Relaxed surfaces of PtBiTe (P213)

Miller indices refer to the conventional cell with roughly a = 6.7 Å. A slab's termination, or an adsorbate's site, needn't be the most stable one. Unless it was free, the lattice is the bulk crystal's, which may come from another functional.

A (100) slab with O added as an adsorbate (Bi8OPt8Te8), relaxed in RPBE with the first 18 atoms held:
25
Lattice="6.8209 0 0 0 6.8209 0 0 0 26.4809" pbc="T T F"
Te 2.524 2.353 6.03
Bi 1.075 5.665 6.002
Pt 3.435 6.752 7.013
Pt 0.203 3.26 7.128
Te 6.045 0.727 7.593
Bi 4.337 4.181 7.647
Bi 2.498 1.051 9.419
Te 0.9 4.434 9.491
Pt 6.787 0.111 10.271
Pt 3.39 3.599 10.33
Bi 5.946 2.672 11.155
Te 4.258 6.122 11.156
Te 2.563 2.712 12.825
Bi 0.875 6.082 12.826
Pt 3.431 0.188 13.651
Pt 0.034 3.521 13.71
Te 5.921 1.023 14.49
Bi 4.323 4.462 14.562
Bi 2.384 0.912 16.296
Te 0.804 4.136 16.409
Pt 6.581 6.635 16.846
Pt 3.435 3.417 16.968
Bi 5.776 2.218 17.975
O 3.278 0.106 18.144
Te 4.62 5.486 18.22

A (100) slab with O added as an adsorbate (Bi8OPt8Te8), relaxed in RPBE with the first 18 atoms held:
25
Lattice="6.8209 0 0 0 6.8209 0 0 0 26.4809" pbc="T T F"
Te 2.524 2.353 6.03
Bi 1.075 5.665 6.002
Pt 3.435 6.752 7.013
Pt 0.203 3.26 7.128
Te 6.045 0.727 7.593
Bi 4.337 4.181 7.647
Bi 2.498 1.051 9.419
Te 0.9 4.434 9.491
Pt 6.787 0.111 10.271
Pt 3.39 3.599 10.33
Bi 5.946 2.672 11.155
Te 4.258 6.122 11.156
Te 2.563 2.712 12.825
Bi 0.875 6.082 12.826
Pt 3.431 0.188 13.651
Pt 0.034 3.521 13.71
Te 5.921 1.023 14.49
Bi 4.323 4.462 14.562
Bi 2.449 0.865 16.233
Te 0.707 4.247 16.369
Pt 6.681 0.054 16.842
Pt 3.328 3.411 17.005
Bi 5.72 2.372 18.009
Te 3.49 5.715 18.294
O 5.314 6.442 18.506

A (100) slab with O2H added as an adsorbate (Bi8HO2Pt8Te8), relaxed in RPBE with the first 18 atoms held:
27
Lattice="6.8209 0 0 0 6.8209 0 0 0 26.4809" pbc="T T F"
Te 2.524 2.353 6.03
Bi 1.075 5.665 6.002
Pt 3.435 6.752 7.013
Pt 0.203 3.26 7.128
Te 6.045 0.727 7.593
Bi 4.337 4.181 7.647
Bi 2.498 1.051 9.419
Te 0.9 4.434 9.491
Pt 6.787 0.111 10.271
Pt 3.39 3.599 10.33
Bi 5.946 2.672 11.155
Te 4.258 6.122 11.156
Te 2.563 2.712 12.825
Bi 0.875 6.082 12.826
Pt 3.431 0.188 13.651
Pt 0.034 3.521 13.71
Te 5.921 1.023 14.49
Bi 4.323 4.462 14.562
Bi 2.498 0.935 16.258
Te 0.771 4.262 16.313
Pt 6.657 0.097 16.919
Pt 3.368 3.481 16.971
Te 4.188 5.918 17.896
Bi 5.767 2.516 18.004
O 0.648 6.345 18.801
O 0.294 0.382 19.936
H 6.424 6.66 20.366
